Relaxed structures: Pm-3m TmIn3(100) on I4/mmm In(110)

5 cells of TmIn3(100) on 9 of In(110), with [02-1] along [1-11]; the film is strained by −1.7% and −2.6% in the plane and +2.2% along its normal. The learned potential PET-MAD placed the film on the substrate, for up to three pairs of terminations. DFT then relaxed up to 6 Å on each side of the interface, with the rest of the substrate held and the rest of the film rigid, and the same atoms of each slab alone.

The interface (90 In and 15 Tm atoms), relaxed in r2SCAN+rVV10:
105
Lattice="9.9676 0 0 -0.0931 9.9672 0 0 0 38.4" pbc="T T F"
In -0.03 3.321 7.312
In 3.293 3.321 7.312
In 6.615 3.321 7.312
In -0.061 6.644 7.312
In 3.262 6.644 7.312
In 6.584 6.644 7.312
In -0.092 9.966 7.312
In 3.231 9.966 7.312
In 6.553 9.966 7.312
In 1.647 1.656 9.648
In 4.969 1.656 9.648
In 8.292 1.656 9.648
In 1.616 4.978 9.648
In 4.938 4.978 9.648
In 8.261 4.978 9.648
In 1.585 8.301 9.648
In 4.907 8.301 9.648
In 8.23 8.301 9.648
In 0 0 11.983
In 3.322 0 11.983
In 6.645 0 11.983
In -0.031 3.322 11.983
In 3.291 3.322 11.983
In 6.614 3.322 11.983
In -0.062 6.645 11.983
In 3.26 6.645 11.983
In 6.583 6.645 11.983
In 1.605 1.631 14.33
In 4.959 1.602 14.328
In 8.302 1.623 14.319
In 1.625 5.022 14.347
In 4.899 5.016 14.301
In 8.274 5.045 14.329
In 4.828 8.32 14.321
In 8.305 8.273 14.326
In 1.571 8.309 14.39
In 6.597 3.346 16.389
In 3.233 3.165 16.529
In -0.005 3.471 16.554
In 6.38 6.688 16.563
In 6.732 9.885 16.554
In 3.078 6.559 16.749
In 3.36 9.847 16.7
In 0.151 0.11 16.765
In 9.744 6.779 16.767
In 1.581 8.239 19.132
In 5.577 0.289 19.201
In 2.594 1.323 19.194
In 9.568 2.198 19.201
In 6.607 3.233 19.238
In 3.648 4.302 19.202
In 0.652 5.179 19.197
In 7.628 6.187 19.206
In 4.641 7.27 19.208
In 8.482 9.181 19.199
In 0.656 0.243 21.515
In 4.61 2.247 21.533
In 8.603 4.24 21.536
In 2.588 6.246 21.517
In 6.562 8.227 21.544
Tm 7.617 1.258 21.622
Tm 1.624 3.243 21.62
Tm 5.595 5.229 21.623
Tm 9.558 7.231 21.614
Tm 3.563 9.224 21.612
In 5.637 0.247 23.873
In 2.633 1.248 23.871
In 9.607 2.243 23.874
In 6.607 3.243 23.876
In 3.607 4.243 23.874
In 0.611 5.238 23.872
In 7.575 6.24 23.874
In 4.567 7.227 23.872
In 1.576 8.228 23.868
In 8.552 9.227 23.871
In 0.654 0.253 26.159
Tm 7.622 1.25 26.159
In 4.622 2.246 26.159
Tm 1.623 3.243 26.159
In 8.591 4.24 26.159
Tm 5.591 5.237 26.159
In 2.592 6.233 26.159
Tm 9.56 7.23 26.159
In 6.56 8.227 26.159
Tm 3.561 9.223 26.159
In 5.633 0.255 28.537
In 2.633 1.25 28.539
In 9.601 2.248 28.537
In 6.601 3.244 28.539
In 3.602 4.241 28.537
In 0.602 5.237 28.539
In 7.571 6.235 28.537
In 4.57 7.23 28.539
In 1.571 8.228 28.537
In 8.539 9.224 28.539
Tm 7.618 1.249 30.83
Tm 1.619 3.243 30.83
Tm 5.587 5.236 30.83
Tm 9.555 7.229 30.83
Tm 3.556 9.223 30.83
In 0.65 0.252 30.956
In 4.618 2.246 30.956
In 8.586 4.239 30.956
In 2.587 6.233 30.956
In 6.556 8.226 30.956

The strained slab of Pm-3m TmIn3(100) alone (45 In and 15 Tm atoms), relaxed in r2SCAN+rVV10:
60
Lattice="9.9676 0 0 -0.0931 9.9672 0 0 0 25.6" pbc="T T F"
In 5.639 0.25 6.905
In 2.639 1.247 6.91
In 9.607 2.243 6.904
In 6.608 3.24 6.911
In 3.608 4.237 6.906
In 0.608 5.233 6.911
In 7.576 6.231 6.904
In 4.576 7.227 6.91
In 1.577 8.223 6.905
In 8.545 9.22 6.91
In 0.655 0.251 9.282
In 4.623 2.244 9.283
In 8.592 4.237 9.282
In 2.593 6.231 9.283
In 6.561 8.224 9.282
Tm 7.623 1.247 9.48
Tm 1.624 3.241 9.48
Tm 5.592 5.234 9.48
Tm 9.56 7.228 9.48
Tm 3.561 9.221 9.48
In 5.639 0.251 11.708
In 2.639 1.247 11.705
In 9.607 2.244 11.708
In 6.608 3.241 11.705
In 3.608 4.238 11.708
In 0.608 5.234 11.705
In 7.577 6.231 11.708
In 4.577 7.228 11.705
In 1.577 8.225 11.708
In 8.545 9.221 11.704
In 0.655 0.251 14.008
Tm 7.623 1.248 14.008
In 4.624 2.244 14.008
Tm 1.624 3.241 14.008
In 8.592 4.238 14.008
Tm 5.593 5.234 14.008
In 2.593 6.231 14.008
Tm 9.561 7.228 14.008
In 6.561 8.225 14.008
Tm 3.562 9.221 14.008
In 5.634 0.252 16.385
In 2.634 1.248 16.388
In 9.603 2.246 16.385
In 6.603 3.241 16.388
In 3.603 4.239 16.385
In 0.603 5.235 16.388
In 7.572 6.233 16.385
In 4.572 7.228 16.388
In 1.573 8.226 16.385
In 8.54 9.222 16.388
Tm 7.619 1.247 18.678
Tm 1.62 3.24 18.678
Tm 5.588 5.234 18.678
Tm 9.557 7.227 18.678
Tm 3.558 9.221 18.678
In 0.651 0.25 18.804
In 4.619 2.244 18.804
In 8.588 4.237 18.804
In 2.589 6.23 18.804
In 6.557 8.224 18.804
